Relaxed structures from a DFT study of the aqueous cleavage of the Hf-O bond of Hf(OH)2F-OHf(OH)3 (a cluster model of HfO2) by OH⁻; 3 further explicit waters, hydrolysis

They can include metastable forms and fragments. Learned potentials proposed many of the starting structures.

The reactants' complex (1 F, 12 H, 2 Hf and 10 O atoms, charge -1, singlet), relaxed in B3LYP-D4 in a continuum of water:
25
pbc="F F F"
O 0.054 2.078 0.697
Hf 1.797 1.013 0.135
O 2.684 2.613 -0.764
O 3.142 -0.373 -0.577
O 0.539 -0.704 0.729
Hf -1.467 -1.532 0.502
O -3.483 -1.743 0.345
O -0.936 -3.448 0.09
F -1.409 -1.952 2.491
O -1.264 -0.859 -1.478
O 0.649 0.776 -1.856
O -1.96 0.613 1.12
O 2.729 1.215 1.93
H -0.13 2.925 0.269
H 2.491 2.916 -1.661
H 2.943 -1.309 -0.712
H -4.144 -1.045 0.443
H -0.781 -3.767 -0.809
H 1.105 -1.346 1.187
H -0.14 0.121 -1.77
H 1.194 0.454 -2.589
H -2.762 1.001 0.74
H -1.183 1.276 0.944
H 2.382 1.797 2.62
H -2.05 -0.72 -2.023

The products' complex (1 F, 12 H, 2 Hf and 10 O atoms, charge -1, singlet), relaxed in B3LYP-D4 in a continuum of water:
25
pbc="F F F"
O 3.448 0.147 -1.641
Hf 2.226 0.195 -0.01
O 3.496 -0.67 1.337
O 0.624 0.319 1.675
O 1.213 -1.489 -0.476
Hf -2.567 -1.029 -0.44
O -4.49 -0.824 0.162
O -1.364 -2.511 0.237
F -3.24 -2.153 -1.988
O -1.894 0.231 1.077
O 0.597 1.26 -1.243
O -1.739 0.275 -1.803
O 2.636 2.122 0.578
H 4.162 0.785 -1.776
H 4.118 -0.14 1.854
H -0.367 0.295 1.439
H -4.686 -0.358 0.987
H -1.299 -2.72 1.18
H 0.346 -1.866 -0.23
H 0.469 2.207 -1.09
H -0.312 0.87 -1.469
H 0.738 1.064 2.283
H -1.835 0.088 -2.748
H 2.026 2.812 0.866
H -2.304 1.093 1.238
